Relaxed surfaces of TiZnAl5As7 (P1)

Miller indices refer to the conventional cell with roughly a = 6.9 Å, b = 6.9 Å, c = 6.9 Å, alpha = 99.6°, beta = 99.6°, gamma = 99.6°. A slab's termination, or an adsorbate's site, needn't be the most stable one. Unless it was free, the lattice is the bulk crystal's, which may come from another functional.

A (1-32) slab (20 Al, 28 As, 4 Ti and 4 Zn atoms), relaxed in r2SCAN+rVV10 with the first 28 atoms held:
56
Lattice="9.8301 0 0 -3.203 16.194 0 0 0 20.814" pbc="T T F"
As 2.465 0.012 9.403
Al 0.011 0.053 9.427
Zn 6.575 2.303 9.39
As 9.013 2.334 9.415
As 5.75 4.649 9.409
Ti 3.303 4.651 9.415
Al 0.023 6.901 9.429
As 2.486 6.958 9.431
As -0.765 9.255 9.438
Al 6.582 9.292 9.361
Al 3.345 11.569 9.405
As 5.774 11.583 9.422
Al 0.049 13.882 9.441
As 2.527 13.907 9.389
Al 3.274 1.124 11.44
As 5.736 1.181 11.443
Al 0.003 3.515 11.373
As 2.485 3.478 11.449
As -0.806 5.806 11.433
Al 6.595 5.792 11.417
As 5.777 8.13 11.4
As 2.512 10.429 11.414
Al 0.059 10.47 11.438
Zn 6.623 12.72 11.402
As -0.77 12.751 11.427
Ti 3.35 15.068 11.427
As 5.797 15.067 11.421
Al 3.3 8.105 11.453
As 5.887 1.363 7.151
As -0.66 5.989 7.225
As 5.961 8.319 7.192
As 2.577 3.616 7.32
As 5.952 15.264 7.254
Ti -0.027 10.375 7.368
As -0.707 12.705 7.418
As 2.323 10.424 7.488
Al 3.651 1.518 7.922
Al 0.249 3.882 7.939
Al 6.857 6.212 7.889
Zn 3.669 8.392 7.856
Al 6.784 13.121 7.92
Al 3.62 15.493 7.869
Al 0.247 0.422 12.938
Al 6.856 2.74 12.924
Al 3.653 11.897 12.923
Al 0.302 14.294 12.895
Al 3.577 5.091 12.954
Zn 0.356 7.238 12.983
As -0.924 9.305 13.355
Ti 6.553 9.231 13.495
As 5.933 11.555 13.508
As 2.64 14.025 13.531
As 2.559 0.192 13.61
As 9.164 2.547 13.568
As 5.89 4.841 13.592
As 2.664 7.191 13.643

A (1-32) slab (20 Al, 28 As, 4 Ti and 4 Zn atoms), relaxed in r2SCAN+rVV10 with the first 28 atoms held:
56
Lattice="9.8301 0 0 -3.203 16.194 0 0 0 20.814" pbc="T T F"
As 2.664 7.191 5.921
As 2.559 0.192 5.954
As 9.164 2.547 5.996
As 5.89 4.841 5.972
As 2.64 14.025 6.033
Ti 6.553 9.231 6.069
As 5.933 11.555 6.056
As -0.924 9.305 6.209
Al 0.247 0.422 6.626
Al 6.856 2.74 6.64
Al 3.577 5.091 6.61
Zn 0.356 7.238 6.581
Al 3.653 11.897 6.641
Al 0.302 14.294 6.669
Al 3.274 1.124 8.124
As 5.736 1.181 8.121
As 2.485 3.478 8.115
As -0.806 5.806 8.131
Al 6.595 5.792 8.147
Al 3.3 8.105 8.111
As 2.512 10.429 8.15
Al 0.059 10.47 8.126
As -0.77 12.751 8.137
Ti 3.35 15.068 8.137
As 5.797 15.067 8.143
Al 0.003 3.515 8.191
As 5.777 8.13 8.164
Zn 6.623 12.72 8.162
As 2.477 6.922 10.131
As -0.751 9.273 10.118
As 5.696 11.511 10.129
As 8.989 2.314 10.177
Ti 3.329 4.625 10.23
As 5.795 4.628 10.197
Al -0.005 6.893 10.203
Al 3.257 11.531 10.242
Al 0.06 13.834 10.191
As 2.528 13.896 10.195
As -0.742 16.164 10.161
Al 9.813 0.009 10.268
Al 6.596 9.232 10.251
Zn 6.533 2.233 10.352
Al 0.244 3.856 11.649
Al 6.732 13.031 11.63
Al 3.622 1.455 11.679
Al 6.87 6.187 11.726
Zn 3.67 8.342 11.719
Al 3.598 15.444 11.754
As 2.291 10.351 12.15
Ti -0.067 10.321 12.234
As -0.754 12.646 12.175
As 2.564 3.562 12.294
As -0.651 5.968 12.397
As 5.961 8.288 12.418
As 5.923 15.167 12.387
As 5.834 1.282 12.533

A (1-32) slab with H added as an adsorbate (20 Al, 28 As, 1 H, 4 Ti and 4 Zn atoms, net moment 1 μB), relaxed in r2SCAN+rVV10 with the first 28 atoms held:
57
Lattice="9.8301 0 0 -3.203 16.194 0 0 0 20.814" pbc="T T F"
As 2.664 7.191 5.921
As 2.559 0.192 5.954
As 9.164 2.547 5.996
As 5.89 4.841 5.972
As 2.64 14.025 6.033
Ti 6.553 9.231 6.069
As 5.933 11.555 6.056
As -0.924 9.305 6.209
Al 0.247 0.422 6.626
Al 6.856 2.74 6.64
Al 3.577 5.091 6.61
Zn 0.356 7.238 6.581
Al 3.653 11.897 6.641
Al 0.302 14.294 6.669
Al 3.274 1.124 8.124
As 5.736 1.181 8.121
As 2.485 3.478 8.115
As -0.806 5.806 8.131
Al 6.595 5.792 8.147
Al 3.3 8.105 8.111
As 2.512 10.429 8.15
Al 0.059 10.47 8.126
As -0.77 12.751 8.137
Ti 3.35 15.068 8.137
As 5.797 15.067 8.143
Al 0.003 3.515 8.191
As 5.777 8.13 8.164
Zn 6.623 12.72 8.162
As 5.781 4.563 10.15
Al 6.645 9.315 10.141
As -0.756 16.183 10.14
As 8.982 2.305 10.163
Ti 3.312 4.642 10.229
Al -0.013 6.88 10.2
As 2.462 6.956 10.152
As -0.744 9.238 10.165
As 5.744 11.572 10.159
Al 0.021 13.847 10.227
As 2.511 13.903 10.167
Al 9.798 0.001 10.271
Zn 6.528 2.173 10.343
Al 3.294 11.536 10.3
Ti 0.433 10.988 11.508
Al 0.252 3.811 11.643
Al 3.615 1.438 11.672
Al 6.967 5.961 11.697
Al 6.8 13.105 11.67
Al 3.569 15.438 11.739
Zn 3.334 8.535 11.76
As 5.728 8.013 12.068
As 2.575 3.56 12.279
As -0.603 5.929 12.425
As -0.739 12.971 12.397
As 5.881 15.205 12.391
As 5.818 1.277 12.536
As 2.653 10.673 12.509
H 6.419 8.741 13.193

A (1-32) slab with H added as an adsorbate (20 Al, 28 As, 1 H, 4 Ti and 4 Zn atoms, net moment 1 μB), relaxed in r2SCAN+rVV10 with the first 28 atoms held:
57
Lattice="9.8301 0 0 -3.203 16.194 0 0 0 20.814" pbc="T T F"
As 2.664 7.191 5.921
As 2.559 0.192 5.954
As 9.164 2.547 5.996
As 5.89 4.841 5.972
As 2.64 14.025 6.033
Ti 6.553 9.231 6.069
As 5.933 11.555 6.056
As -0.924 9.305 6.209
Al 0.247 0.422 6.626
Al 6.856 2.74 6.64
Al 3.577 5.091 6.61
Zn 0.356 7.238 6.581
Al 3.653 11.897 6.641
Al 0.302 14.294 6.669
Al 3.274 1.124 8.124
As 5.736 1.181 8.121
As 2.485 3.478 8.115
As -0.806 5.806 8.131
Al 6.595 5.792 8.147
Al 3.3 8.105 8.111
As 2.512 10.429 8.15
Al 0.059 10.47 8.126
As -0.77 12.751 8.137
Ti 3.35 15.068 8.137
As 5.797 15.067 8.143
Al 0.003 3.515 8.191
As 5.777 8.13 8.164
Zn 6.623 12.72 8.162
As 2.466 6.946 10.132
As -0.713 16.111 10.149
As 8.992 2.293 10.156
Ti 3.332 4.63 10.223
As 5.794 4.615 10.183
Al -0.016 6.872 10.223
As -0.779 9.241 10.151
As 5.677 11.526 10.152
H 0.986 11.847 10.229
Al 0.107 13.733 10.235
As 2.584 13.963 10.232
Al 0.013 0.004 10.258
Zn 6.534 2.229 10.342
Al 6.578 9.234 10.276
Al 3.196 11.546 10.267
Ti 0.335 10.943 11.528
Al 0.251 3.821 11.625
Al 6.671 13.108 11.639
Al 3.617 1.435 11.654
Al 6.918 6.13 11.72
Zn 3.808 8.2 11.717
Al 3.611 15.541 11.767
As 2.573 3.547 12.264
As 2.515 10.209 12.274
As -0.619 5.912 12.406
As 6.046 8.224 12.441
As -0.864 12.866 12.376
As 5.914 15.244 12.405
As 5.815 1.347 12.546

A (1-32) slab with H added as an adsorbate (20 Al, 28 As, 1 H, 4 Ti and 4 Zn atoms, net moment 1 μB), relaxed in r2SCAN+rVV10 with the first 28 atoms held:
57
Lattice="9.8301 0 0 -3.203 16.194 0 0 0 20.814" pbc="T T F"
As 2.664 7.191 5.921
As 2.559 0.192 5.954
As 9.164 2.547 5.996
As 5.89 4.841 5.972
As 2.64 14.025 6.033
Ti 6.553 9.231 6.069
As 5.933 11.555 6.056
As -0.924 9.305 6.209
Al 0.247 0.422 6.626
Al 6.856 2.74 6.64
Al 3.577 5.091 6.61
Zn 0.356 7.238 6.581
Al 3.653 11.897 6.641
Al 0.302 14.294 6.669
Al 3.274 1.124 8.124
As 5.736 1.181 8.121
As 2.485 3.478 8.115
As -0.806 5.806 8.131
Al 6.595 5.792 8.147
Al 3.3 8.105 8.111
As 2.512 10.429 8.15
Al 0.059 10.47 8.126
As -0.77 12.751 8.137
Ti 3.35 15.068 8.137
As 5.797 15.067 8.143
Al 0.003 3.515 8.191
As 5.777 8.13 8.164
Zn 6.623 12.72 8.162
As 2.453 6.925 10.111
As -0.744 9.274 10.133
As -0.748 16.166 10.148
As 8.983 2.305 10.163
Ti 3.33 4.618 10.229
As 5.792 4.618 10.19
Al -0.037 6.887 10.227
As 5.747 11.525 10.166
Al 3.311 11.555 10.209
Al 0.031 13.826 10.206
As 2.512 13.893 10.196
Al 9.806 0.008 10.268
Al 6.598 9.215 10.269
Zn 6.529 2.227 10.352
Al 0.237 3.835 11.639
Al 3.613 1.445 11.676
Al 6.899 6.145 11.731
Zn 3.757 8.205 11.724
Al 6.755 13.079 11.677
Al 3.58 15.453 11.748
As 2.332 10.181 12
Ti -0.124 10.467 12.227
As 2.561 3.554 12.28
As -0.749 12.829 12.294
As -0.634 5.934 12.413
As 6.004 8.244 12.436
As 5.895 15.202 12.393
As 5.821 1.286 12.533
H -0.669 9.743 13.669

A (1-32) slab (20 Al, 28 As, 4 Ti and 4 Zn atoms), relaxed in r2SCAN+rVV10 with the first 28 atoms held:
56
Lattice="9.8301 0 0 -3.203 16.194 0 0 0 20.814" pbc="T T F"
As 2.664 7.191 5.921
As 2.559 0.192 5.954
As 9.164 2.547 5.996
As 5.89 4.841 5.972
As 2.64 14.025 6.033
Ti 6.553 9.231 6.069
As 5.933 11.555 6.056
As -0.924 9.305 6.209
Al 0.247 0.422 6.626
Al 6.856 2.74 6.64
Al 3.577 5.091 6.61
Zn 0.356 7.238 6.581
Al 3.653 11.897 6.641
Al 0.302 14.294 6.669
Al 3.274 1.124 8.124
As 5.736 1.181 8.121
As 2.485 3.478 8.115
As -0.806 5.806 8.131
Al 6.595 5.792 8.147
Al 3.3 8.105 8.111
As 2.512 10.429 8.15
Al 0.059 10.47 8.126
As -0.77 12.751 8.137
Ti 3.35 15.068 8.137
As 5.797 15.067 8.143
Al 0.003 3.515 8.191
As 5.777 8.13 8.164
Zn 6.623 12.72 8.162
As 2.495 6.95 10.146
As 5.853 11.524 10.148
As 2.467 13.821 10.139
As 2.401 0.081 10.165
As 8.965 2.325 10.17
Ti 3.318 4.641 10.228
As 5.778 4.62 10.187
Al 0.019 6.9 10.211
As -0.682 9.3 10.22
Al -0.054 13.988 10.206
Al 9.749 0.023 10.277
Al 6.663 9.212 10.261
Al 3.464 11.491 10.26
Zn 6.515 2.231 10.358
Ti 0.671 11.259 10.868
Al 0.228 3.859 11.642
Al 3.615 1.499 11.707
Al 6.878 6.173 11.715
Zn 3.719 8.399 11.687
Al 6.856 13.086 11.652
Al 3.541 15.368 11.743
As 2.441 10.433 12.225
As 2.554 3.595 12.3
As -0.66 12.798 12.277
As -0.648 5.96 12.39
As 5.988 8.273 12.402
As 5.87 15.16 12.379
As 5.826 1.232 12.522
